Relaxed surfaces of SrAl12O19 (P63/mmc)

Miller indices refer to the conventional cell with roughly a = 5.6 Å, c = 22.2 Å. A slab's termination, or an adsorbate's site, needn't be the most stable one. Unless it was free, the lattice is the bulk crystal's, which may come from another functional.

A (11-27) slab (120 Al, 190 O and 10 Sr atoms), relaxed in r2SCAN with the first 161 atoms held:
320
Lattice="9.6509 0 0 4.8255 29.3418 0 0 0 29.1247" pbc="T T F"
O 2.401 4.15 12.024
Al 4.825 14.528 11.96
O 4.803 18.808 12.039
O 7.227 4.124 12.054
O 9.651 18.829 12.058
O 4.078 12.817 12.169
O 8.157 27.422 12.244
O 12.868 27.384 12.21
O 8.904 12.685 12.318
Al 11.259 23.299 12.305
Al 11.259 14.993 12.374
O 10.527 21.484 12.387
Al 13.665 25.574 12.448
Al 8.028 2.565 12.505
Sr 1.608 6.73 12.481
Al 4.825 6.73 12.481
O 6.578 6.73 12.481
Al 8.028 10.895 12.457
Al 4.014 17.244 12.495
Al 8.839 17.228 12.514
Al 8.839 25.557 12.466
O 8.904 0.775 12.644
O 5.702 21.318 12.574
Al 6.434 27.809 12.588
O 3.331 15.38 12.718
Al 6.434 19.503 12.657
O 4.078 0.643 12.792
O 8.042 15.417 12.751
O 2.401 9.309 12.938
O 7.227 9.336 12.908
O 4.825 23.972 12.904
O 9.628 23.994 12.923
Al 9.651 28.273 13.001
O 4.848 3.211 13.08
O 9.651 3.233 13.098
O 7.25 17.869 13.094
O 12.075 17.895 13.065
O 10.398 26.562 13.21
Al 8.042 7.702 13.346
O 6.434 11.787 13.251
O 11.145 11.825 13.284
O 8.775 5.887 13.428
O 5.572 26.43 13.358
Al 12.868 28.738 13.415
Al 5.637 1.648 13.536
Al 5.637 9.977 13.488
Al 10.462 9.961 13.507
Al 6.448 16.31 13.545
O 7.898 20.475 13.522
Al 9.651 20.475 13.522
Sr 12.868 20.475 13.522
Al 6.448 24.64 13.498
Al 0.811 1.631 13.555
O 3.949 5.721 13.615
Al 3.217 12.212 13.629
Al 3.217 3.906 13.697
O 5.572 14.52 13.685
O 10.398 14.388 13.833
O 11.145 29.125 13.759
O 6.434 29.162 13.792
O 4.825 8.376 13.945
O 7.25 23.081 13.949
O 9.674 8.397 13.964
Al 9.651 12.677 14.042
O 12.075 23.055 13.978
O 2.401 2.272 14.135
O 7.227 2.299 14.105
O 4.825 16.978 14.139
O 9.628 16.956 14.12
O 8.904 10.965 14.251
O 8.042 25.532 14.292
O 12.982 25.57 14.325
O 4.078 10.833 14.399
Al 6.434 21.447 14.386
Al 3.202 9.043 14.538
Al 6.434 13.141 14.455
O 5.702 19.632 14.469
Al 4.014 23.706 14.548
Al 8.839 23.722 14.529
Al 3.202 0.713 14.586
O 1.753 4.878 14.562
Sr 6.434 4.878 14.562
Al 9.651 4.878 14.562
Al 4.014 15.376 14.596
Al 8.839 15.393 14.577
Al 11.259 17.651 14.738
O 10.527 19.466 14.656
Al 11.259 25.957 14.669
O 8.904 28.265 14.726
O 8.157 13.528 14.8
O 3.217 13.566 14.833
O 13.729 28.133 14.874
O 2.401 7.484 14.99
O 7.227 7.458 15.019
O 4.803 22.142 15.004
O 9.651 22.121 14.986
O 7.25 16.044 15.146
Al 4.825 26.422 15.083
O 4.825 1.381 15.18
O 9.674 1.36 15.161
O 12.075 16.017 15.176
O 11.259 9.936 15.333
O 5.572 24.71 15.292
Al 3.217 5.85 15.427
O 6.319 9.973 15.366
O 10.398 24.578 15.44
O 3.949 4.035 15.51
Al 8.042 26.886 15.496
Al 5.637 8.109 15.589
Al 10.462 8.126 15.57
Al 11.274 14.458 15.627
O 3.073 18.623 15.603
Al 4.825 18.623 15.603
Sr 8.042 18.623 15.603
Al 11.274 22.788 15.579
Al 5.637 29.138 15.618
Al 10.462 29.121 15.636
O 8.775 3.869 15.697
Al 8.042 10.36 15.71
Al 8.042 2.054 15.779
O 10.398 12.668 15.766
O 6.319 27.273 15.84
O 5.572 12.537 15.915
O 11.259 27.311 15.874
O 4.848 6.545 16.045
O 9.651 6.524 16.026
O 12.075 21.229 16.03
Al 4.825 10.825 16.124
O 7.25 21.203 16.06
O 2.401 0.447 16.187
O 7.227 0.421 16.217
O 4.803 15.105 16.202
O 9.651 15.126 16.221
O 4.078 9.113 16.333
O 8.157 23.718 16.407
O 12.868 23.681 16.373
O 8.904 8.981 16.481
Al 11.259 11.289 16.537
Al 11.259 19.596 16.468
Sr 1.608 3.026 16.644
Al 4.825 3.026 16.644
O 6.578 3.026 16.644
Al 8.028 7.191 16.62
O 10.527 17.78 16.551
Al 4.014 21.871 16.611
Al 8.839 21.854 16.629
Al 4.014 13.541 16.658
Al 8.839 13.524 16.677
O 5.702 17.614 16.737
Al 12.853 28.203 16.668
Al 6.434 15.799 16.82
Al 6.434 24.105 16.751
O 13.729 26.413 16.807
O 3.331 11.677 16.881
O 8.042 11.714 16.914
O 8.904 26.282 16.955
O 2.401 5.606 17.101
O 7.227 5.632 17.071
O 4.825 20.269 17.067
O 9.628 20.29 17.086
Al 9.651 24.57 17.164
O 9.372 14.14 7.556
O 10.753 24.628 8.226
Al 7.991 14.282 8.5
O 2.503 13.091 8.637
O 7.175 12.722 8.712
Al 10.563 13.688 8.749
O 5.093 27.963 8.676
O 6.491 15.214 8.932
O 11.083 15.496 9.151
Sr 12.753 24.393 9.204
O 8.537 9.614 9.354
Al 8.19 11.363 9.435
O 5.187 17.837 9.369
Al 5.724 13.619 9.463
Al 9.682 24.288 9.457
Al 6.528 28.106 9.533
O 7.985 24.026 9.551
O 9.709 12.213 9.714
Al 3.025 15.774 9.686
O 7.387 26.615 9.725
O 4.837 12.127 9.808
O 10.221 18.014 9.763
O 12.154 26.749 9.781
O 9.647 20.643 9.948
Al 9.671 16.346 9.964
Al 13.714 27.47 10.041
O 8.021 29.071 10.02
O 4.198 14.579 10.143
O 8.809 14.69 10.086
Al 6.344 16.742 10.077
Al 3.148 12.614 10.166
O 13.021 29.305 10.185
O 5.588 23.327 10.333
Al 6.583 24.885 10.282
O 4.505 2.312 10.434
Al 4.123 18.757 10.393
Al 8.837 19.151 10.409
O 1.642 8.479 10.546
Sr 6.427 8.669 10.54
Al 9.63 8.875 10.543
O 8.041 17.135 10.476
O 10.612 23.101 10.502
Al 8.786 27.418 10.461
Al 6.619 0.252 10.709
O 3.107 17.19 10.732
O 12.236 19.686 10.686
Al 11.115 21.283 10.675
O 4.895 25.877 10.741
O 9.045 2.501 10.812
O 2.433 11.086 10.801
O 9.706 25.879 10.811
O 7.16 11.132 10.894
Al 9.608 0.832 10.96
O 9.712 5.134 10.982
O 7.245 19.69 10.977
Al 3.305 1.219 11.132
Sr 7.948 22.101 11.096
O 5.637 28.469 11.136
O 6.357 13.657 11.236
O 10.346 28.32 11.179
O 4.11 7.704 11.262
Al 3.044 9.365 11.274
Al 10.548 11.936 11.329
O 11.378 13.605 11.259
Al 11.225 18.191 11.324
Al 11.389 26.479 11.329
O 8.653 7.586 11.427
O 12.755 22.206 11.437
O 1.595 1.592 11.508
Al 5.585 3.187 11.479
Al 0.806 3.607 11.459
Al 5.537 11.81 11.452
Al 8.068 14.095 11.573
Al 8.264 5.678 11.728
O 5.566 16.221 11.734
O 10.333 16.316 11.676
Al 4.807 22.564 11.657
O 6.53 1.64 11.795
O 4.829 10.176 11.825
O 9.638 10.268 11.841
O 12.109 24.903 11.866
O 7.253 24.929 11.95
O 2.439 14.223 17.212
O 7.243 14.254 17.272
O 4.816 28.825 17.292
O 9.653 28.918 17.306
Al 8.261 4.093 17.39
O 6.54 8.137 17.356
O 10.399 22.877 17.397
Al 9.62 16.501 17.528
O 5.506 22.77 17.485
Al 12.896 24.999 17.546
O 1.616 8.198 17.633
O 8.658 2.163 17.703
Al 10.459 6.146 17.666
Al 5.565 6.607 17.658
Al 10.383 27.297 17.669
Al 3.058 0.391 17.847
O 7.802 16.86 17.835
Sr 3.079 16.972 17.783
Al 6.411 21.06 17.787
Al 5.716 27.172 17.781
O 4.117 2.044 17.866
O 5.468 10.747 17.929
Al 6.525 12.693 17.858
O 6.549 25.453 17.881
O 11.2 25.468 17.884
Al 3.315 8.596 18.007
O 10.491 10.65 18
O 9.712 4.617 18.146
O 12.151 19.294 18.146
Al 9.63 8.934 18.157
O 11.998 27.976 18.239
O 9.069 7.261 18.313
O 4.836 13.223 18.262
O 9.601 13.186 18.332
Al 6.478 18.102 18.343
O 7.257 27.973 18.348
Al 6.668 9.587 18.394
O 7.461 19.551 18.404
O 7.92 22.054 18.491
Al 9.637 0.887 18.585
Sr 6.439 1.107 18.574
O 1.657 1.251 18.594
O 12.833 22.002 18.624
O 4.471 7.465 18.699
Al 3.961 11.734 18.651
Al 11.098 14.014 18.676
O 10.659 15.763 18.737
Al 4.083 19.824 18.696
Al 8.968 20.513 18.76
Al 8.015 26.428 18.844
O 9.098 24.543 18.92
O 8.245 9.795 18.98
Al 11.159 22.402 19.05
O 4.941 18.258 19.124
O 13.636 24.449 19.075
O 3.176 10.135 19.161
Al 8.761 11.655 19.219
Al 4.762 22.682 19.187
O 9.648 26.987 19.323
O 7.153 12.216 19.4
O 2.489 12.637 19.373
O 5.338 20.995 19.359
O 4.922 26.891 19.428
Al 7.676 23.73 19.525
Al 11.316 11.075 19.579
Al 10.564 25.505 19.639
Al 13.033 27.746 19.695
O 8.559 0.143 19.785
O 10.144 21.206 19.778
O 6.07 23.481 20.073
O 11.304 23.914 20.216
Al 5.609 25.324 20.291
O 7.364 25.552 20.291
O 11.992 26.41 20.416
O 9.918 11.262 20.487
Al 12.775 24.844 20.672
O 4.503 25.048 21.61

A (11-27) slab (120 Al, 190 O and 10 Sr atoms), relaxed in r2SCAN with the first 161 atoms held:
320
Lattice="9.6509 0 0 4.8255 29.3418 0 0 0 29.1247" pbc="T T F"
O 2.401 4.15 12.024
Al 4.825 14.528 11.96
O 4.803 18.808 12.039
O 7.227 4.124 12.054
O 9.651 18.829 12.058
O 4.078 12.817 12.169
O 8.157 27.422 12.244
O 12.868 27.384 12.21
O 8.904 12.685 12.318
Al 11.259 23.299 12.305
Al 11.259 14.993 12.374
O 10.527 21.484 12.387
Al 13.665 25.574 12.448
Al 8.028 2.565 12.505
Sr 1.608 6.73 12.481
Al 4.825 6.73 12.481
O 6.578 6.73 12.481
Al 8.028 10.895 12.457
Al 4.014 17.244 12.495
Al 8.839 17.228 12.514
Al 8.839 25.557 12.466
O 8.904 0.775 12.644
O 5.702 21.318 12.574
Al 6.434 27.809 12.588
O 3.331 15.38 12.718
Al 6.434 19.503 12.657
O 4.078 0.643 12.792
O 8.042 15.417 12.751
O 2.401 9.309 12.938
O 7.227 9.336 12.908
O 4.825 23.972 12.904
O 9.628 23.994 12.923
Al 9.651 28.273 13.001
O 4.848 3.211 13.08
O 9.651 3.233 13.098
O 7.25 17.869 13.094
O 12.075 17.895 13.065
O 10.398 26.562 13.21
Al 8.042 7.702 13.346
O 6.434 11.787 13.251
O 11.145 11.825 13.284
O 8.775 5.887 13.428
O 5.572 26.43 13.358
Al 12.868 28.738 13.415
Al 5.637 1.648 13.536
Al 5.637 9.977 13.488
Al 10.462 9.961 13.507
Al 6.448 16.31 13.545
O 7.898 20.475 13.522
Al 9.651 20.475 13.522
Sr 12.868 20.475 13.522
Al 6.448 24.64 13.498
Al 0.811 1.631 13.555
O 3.949 5.721 13.615
Al 3.217 12.212 13.629
Al 3.217 3.906 13.697
O 5.572 14.52 13.685
O 10.398 14.388 13.833
O 11.145 29.125 13.759
O 6.434 29.162 13.792
O 4.825 8.376 13.945
O 7.25 23.081 13.949
O 9.674 8.397 13.964
Al 9.651 12.677 14.042
O 12.075 23.055 13.978
O 2.401 2.272 14.135
O 7.227 2.299 14.105
O 4.825 16.978 14.139
O 9.628 16.956 14.12
O 8.904 10.965 14.251
O 8.042 25.532 14.292
O 12.982 25.57 14.325
O 4.078 10.833 14.399
Al 6.434 21.447 14.386
Al 3.202 9.043 14.538
Al 6.434 13.141 14.455
O 5.702 19.632 14.469
Al 4.014 23.706 14.548
Al 8.839 23.722 14.529
Al 3.202 0.713 14.586
O 1.753 4.878 14.562
Sr 6.434 4.878 14.562
Al 9.651 4.878 14.562
Al 4.014 15.376 14.596
Al 8.839 15.393 14.577
Al 11.259 17.651 14.738
O 10.527 19.466 14.656
Al 11.259 25.957 14.669
O 8.904 28.265 14.726
O 8.157 13.528 14.8
O 3.217 13.566 14.833
O 13.729 28.133 14.874
O 2.401 7.484 14.99
O 7.227 7.458 15.019
O 4.803 22.142 15.004
O 9.651 22.121 14.986
O 7.25 16.044 15.146
Al 4.825 26.422 15.083
O 4.825 1.381 15.18
O 9.674 1.36 15.161
O 12.075 16.017 15.176
O 11.259 9.936 15.333
O 5.572 24.71 15.292
Al 3.217 5.85 15.427
O 6.319 9.973 15.366
O 10.398 24.578 15.44
O 3.949 4.035 15.51
Al 8.042 26.886 15.496
Al 5.637 8.109 15.589
Al 10.462 8.126 15.57
Al 11.274 14.458 15.627
O 3.073 18.623 15.603
Al 4.825 18.623 15.603
Sr 8.042 18.623 15.603
Al 11.274 22.788 15.579
Al 5.637 29.138 15.618
Al 10.462 29.121 15.636
O 8.775 3.869 15.697
Al 8.042 10.36 15.71
Al 8.042 2.054 15.779
O 10.398 12.668 15.766
O 6.319 27.273 15.84
O 5.572 12.537 15.915
O 11.259 27.311 15.874
O 4.848 6.545 16.045
O 9.651 6.524 16.026
O 12.075 21.229 16.03
Al 4.825 10.825 16.124
O 7.25 21.203 16.06
O 2.401 0.447 16.187
O 7.227 0.421 16.217
O 4.803 15.105 16.202
O 9.651 15.126 16.221
O 4.078 9.113 16.333
O 8.157 23.718 16.407
O 12.868 23.681 16.373
O 8.904 8.981 16.481
Al 11.259 11.289 16.537
Al 11.259 19.596 16.468
Sr 1.608 3.026 16.644
Al 4.825 3.026 16.644
O 6.578 3.026 16.644
Al 8.028 7.191 16.62
O 10.527 17.78 16.551
Al 4.014 21.871 16.611
Al 8.839 21.854 16.629
Al 4.014 13.541 16.658
Al 8.839 13.524 16.677
O 5.702 17.614 16.737
Al 12.853 28.203 16.668
Al 6.434 15.799 16.82
Al 6.434 24.105 16.751
O 13.729 26.413 16.807
O 3.331 11.677 16.881
O 8.042 11.714 16.914
O 8.904 26.282 16.955
O 2.401 5.606 17.101
O 7.227 5.632 17.071
O 4.825 20.269 17.067
O 9.628 20.29 17.086
Al 9.651 24.57 17.164
O 9.366 14.146 7.556
O 7.548 28.948 7.693
O 10.719 24.898 8.342
Al 7.987 14.283 8.503
O 4.918 27.506 8.542
O 2.516 13.135 8.647
Al 6.57 27.839 8.566
Al 9.016 29.315 8.566
O 7.174 12.726 8.712
Al 10.556 13.682 8.748
Al 10.893 26.553 8.665
O 9.577 27.58 8.724
O 5.725 0.691 8.87
O 6.486 15.221 8.927
O 11.057 15.506 9.137
O 8.546 9.621 9.35
Al 8.192 11.36 9.437
O 5.214 17.875 9.365
Al 5.726 13.616 9.466
O 7.97 24.017 9.53
Sr 12.946 24.203 9.538
Al 9.641 24.311 9.617
O 9.71 12.228 9.709
Al 2.994 15.728 9.699
O 7.272 26.631 9.683
O 4.836 12.129 9.807
O 10.223 18.023 9.759
O 12.18 26.691 9.786
O 9.618 20.643 9.947
Al 9.66 16.35 9.954
O 4.208 14.586 10.149
O 8.79 14.71 10.093
Al 6.337 16.738 10.068
Al 3.151 12.606 10.17
Al 13.87 27.523 10.165
O 8.219 29.242 10.203
O 13.058 29.223 10.193
Al 6.542 0.358 10.347
O 5.567 23.322 10.322
Al 6.575 24.949 10.284
Al 4.125 18.743 10.392
Al 8.817 19.124 10.408
O 10.662 23.089 10.427
Al 8.731 27.488 10.401
O 4.296 2.59 10.509
O 1.646 8.491 10.538
Sr 6.435 8.641 10.549
Al 9.631 8.867 10.542
O 8.038 17.173 10.451
O 3.106 17.187 10.714
O 12.233 19.695 10.697
Al 11.095 21.225 10.68
O 9.073 2.478 10.802
O 2.43 11.092 10.796
O 4.836 25.785 10.779
O 9.713 25.827 10.8
O 7.163 11.139 10.892
Al 9.616 0.785 10.979
O 9.72 5.134 10.987
O 7.24 19.712 10.981
Sr 7.902 22.065 11.109
Al 3.293 1.364 11.249
O 6.356 13.662 11.234
O 5.564 28.406 11.165
O 4.114 7.717 11.266
Al 3.05 9.354 11.275
Al 10.546 11.931 11.332
O 11.377 13.619 11.25
Al 11.218 18.16 11.326
O 10.456 28.245 11.264
O 8.654 7.595 11.428
O 12.77 22.255 11.416
Al 5.577 3.19 11.464
Al 0.809 3.589 11.459
Al 5.539 11.804 11.454
Al 11.358 26.61 11.483
O 1.565 1.578 11.623
Al 8.064 14.09 11.581
O 6.503 1.644 11.723
Al 8.265 5.646 11.732
O 5.562 16.229 11.723
O 10.342 16.331 11.667
Al 4.834 22.563 11.691
O 4.829 10.179 11.824
O 9.639 10.276 11.837
O 7.261 24.898 11.939
O 12.083 24.921 11.864
O 2.459 14.237 17.202
O 7.214 14.198 17.234
O 4.817 28.816 17.302
O 9.65 28.922 17.308
Al 8.261 4.104 17.384
O 6.541 8.144 17.365
O 10.453 22.897 17.394
Al 9.615 16.461 17.548
Sr 3.254 16.719 17.525
O 5.521 22.734 17.504
Al 12.844 25.05 17.498
O 1.618 8.204 17.63
O 7.947 16.719 17.598
Al 6.407 20.759 17.576
O 8.659 2.16 17.707
Al 10.459 6.141 17.664
Al 5.563 6.613 17.659
Al 10.372 27.316 17.673
Al 3.066 0.403 17.842
Al 5.722 27.191 17.79
O 4.12 2.043 17.872
O 5.463 10.748 17.923
Al 6.522 12.686 17.855
O 6.528 25.429 17.903
O 11.178 25.489 17.883
Al 3.317 8.594 18.006
O 10.491 10.658 18.002
O 9.713 4.611 18.149
Al 9.635 8.93 18.156
O 12.001 27.967 18.24
O 9.075 7.256 18.313
O 4.829 13.227 18.264
O 9.612 13.205 18.337
Al 6.688 9.612 18.392
O 7.264 27.952 18.355
O 8.039 22.214 18.498
Al 9.637 0.898 18.587
Sr 6.441 1.137 18.56
O 1.661 1.233 18.608
O 7.36 19.784 18.639
O 4.46 7.455 18.701
Al 3.964 11.731 18.65
Al 11.115 14.024 18.684
O 10.796 15.791 18.713
O 12.911 22.043 18.698
Al 8.879 20.584 18.831
Al 8.028 26.411 18.848
O 9.085 24.609 18.919
O 8.264 9.788 18.989
O 13.597 24.584 19.042
Al 11.201 22.409 19.063
Al 4.683 22.964 19.052
O 3.177 10.136 19.163
Al 8.77 11.656 19.214
O 9.643 27.019 19.337
O 7.145 12.175 19.393
O 2.495 12.642 19.369
Al 7.653 23.727 19.478
O 4.933 26.926 19.459
Al 11.319 11.08 19.578
Al 10.55 25.534 19.64
O 10.268 21.108 19.701
Al 13.028 27.775 19.7
O 8.553 0.161 19.791
O 6.027 23.392 20.051
O 11.303 23.936 20.215
Al 5.596 25.382 20.31
O 7.342 25.506 20.298
O 11.977 26.442 20.439
O 9.925 11.278 20.49
Al 12.744 24.885 20.699
O 4.498 25.025 21.604

A (10-10) slab (72 Al, 114 O and 6 Sr atoms), relaxed in r2SCAN:
192
Lattice="5.572 0 0 0 21.923 0 0 0 31.4849" pbc="T T F"
Sr 2.786 5.481 7.729
O 0 5.481 7.797
O 1.29 2.986 8.518
O 4.282 2.986 8.518
O 1.29 7.976 8.518
O 4.282 7.976 8.518
Al 0 4.255 9.118
Al 0 6.707 9.118
O 0 12.749 9.059
O 0 20.136 9.059
Al 2.786 2.389 9.338
Al 2.786 8.572 9.338
Al 0 1.826 9.362
Al 0 9.136 9.362
O 2.786 12.397 9.499
O 2.786 20.488 9.499
O 1.304 5.481 9.945
O 4.268 5.481 9.945
O 1.524 1.116 10.115
O 4.048 1.116 10.115
O 1.524 9.846 10.115
O 4.048 9.846 10.115
Al 1.305 13.342 10.067
Al 4.267 13.342 10.067
Al 1.305 19.542 10.067
Al 4.267 19.542 10.067
Al 2.786 11.099 10.742
O 2.786 14.521 10.738
O 2.786 18.364 10.738
Al 2.786 21.785 10.742
O 0 3.089 10.797
O 0 7.873 10.797
O 2.786 3.293 10.922
Al 2.786 5.481 10.91
O 2.786 7.668 10.922
O 0 14.273 10.96
O 0 18.611 10.96
Al 2.786 16.442 11.149
O 1.502 12.16 11.67
O 4.07 12.16 11.67
O 1.502 20.725 11.67
O 4.07 20.725 11.67
Al 1.416 2.286 11.751
Al 4.156 2.286 11.751
Al 1.416 8.675 11.751
Al 4.156 8.675 11.751
O 1.289 16.442 11.982
O 4.283 16.442 11.982
O 2.786 1.106 12.387
O 2.786 9.855 12.387
O 0 1.156 12.496
O 0 9.805 12.496
Al 0 11.648 12.497
Al 2.786 13.395 12.501
Al 0 15.164 12.544
Al 0 17.72 12.544
Al 2.786 19.49 12.501
Al 0 21.237 12.497
Sr 0 5.481 12.564
O 2.786 5.481 12.637
O 1.355 3.247 13.269
O 4.217 3.247 13.269
O 1.355 7.715 13.269
O 4.217 7.715 13.269
O 1.427 14.212 13.36
O 4.145 14.212 13.36
O 1.427 18.672 13.36
O 4.145 18.672 13.36
Al 2.786 0.586 14.122
Al 0 2.362 14.113
Al 2.786 4.17 14.105
Al 2.786 6.792 14.105
Al 0 8.6 14.113
Al 2.786 10.376 14.122
O 0 16.442 14.077
O 2.786 12.164 14.165
Sr 2.786 16.442 14.197
O 2.786 20.72 14.165
O 0 12.107 14.255
O 0 20.777 14.255
O 1.507 5.481 14.788
O 4.065 5.481 14.788
Al 1.412 13.345 14.936
Al 4.16 13.345 14.936
Al 1.412 19.539 14.936
Al 4.16 19.539 14.936
O 1.293 1.136 14.97
O 4.279 1.136 14.97
O 1.293 9.825 14.97
O 4.279 9.825 14.97
Al 0 0 15.742
O 0 3.27 15.714
O 2.786 3.251 15.722
Al 0 5.481 15.696
O 0 7.692 15.714
O 2.786 7.71 15.722
Al 0 10.961 15.742
O 0 14.231 15.771
O 2.786 14.213 15.763
Al 0 16.442 15.789
O 0 18.653 15.771
O 2.786 18.672 15.763
Al 1.412 2.384 16.549
Al 4.16 2.384 16.549
Al 1.412 8.578 16.549
Al 4.16 8.578 16.549
O 1.293 12.098 16.515
O 4.279 12.098 16.515
O 1.293 20.787 16.515
O 4.279 20.787 16.515
O 1.507 16.442 16.697
O 4.065 16.442 16.697
O 0 1.146 17.23
O 0 9.816 17.23
O 2.786 1.203 17.319
Sr 2.786 5.481 17.288
O 2.786 9.759 17.319
O 0 5.481 17.407
Al 2.786 11.547 17.362
Al 0 13.323 17.371
Al 2.786 15.131 17.38
Al 2.786 17.753 17.38
Al 0 19.561 17.371
Al 2.786 21.337 17.362
O 1.427 3.251 18.124
O 4.145 3.251 18.124
O 1.427 7.711 18.124
O 4.145 7.711 18.124
O 1.355 14.208 18.216
O 4.217 14.208 18.216
O 1.355 18.676 18.216
O 4.217 18.676 18.216
O 2.786 16.442 18.848
Al 0 4.203 18.941
Al 0 6.759 18.941
Sr 0 16.442 18.921
Al 0 0.686 18.987
Al 2.786 2.433 18.984
Al 2.786 8.528 18.984
Al 0 10.275 18.987
O 0 12.117 18.989
O 0 20.767 18.989
O 2.786 12.068 19.098
O 2.786 20.817 19.098
O 1.289 5.481 19.503
O 4.283 5.481 19.503
Al 1.416 13.248 19.734
Al 4.156 13.248 19.734
Al 1.416 19.637 19.734
Al 4.156 19.637 19.734
O 1.502 1.198 19.815
O 4.07 1.198 19.815
O 1.502 9.763 19.815
O 4.07 9.763 19.815
Al 2.786 5.481 20.336
O 0 3.312 20.525
O 0 7.65 20.525
O 2.786 14.255 20.563
Al 2.786 16.442 20.575
O 2.786 18.63 20.563
Al 2.786 0.138 20.743
O 2.786 3.559 20.747
O 2.786 7.402 20.747
Al 2.786 10.824 20.743
O 0 14.05 20.688
O 0 18.834 20.688
Al 1.305 2.381 21.418
Al 4.267 2.381 21.418
Al 1.305 8.581 21.418
Al 4.267 8.581 21.418
O 1.524 12.077 21.37
O 4.048 12.077 21.37
O 1.524 20.807 21.37
O 4.048 20.807 21.37
O 1.304 16.442 21.539
O 4.268 16.442 21.539
O 2.786 1.435 21.986
O 2.786 9.526 21.986
Al 0 12.787 22.122
Al 2.786 13.351 22.147
Al 2.786 19.534 22.147
Al 0 20.097 22.122
O 0 1.787 22.426
O 0 9.174 22.426
Al 0 15.216 22.366
Al 0 17.668 22.366
O 1.29 13.947 22.967
O 4.282 13.947 22.967
O 1.29 18.937 22.967
O 4.282 18.937 22.967
O 0 16.442 23.688
Sr 2.786 16.442 23.756
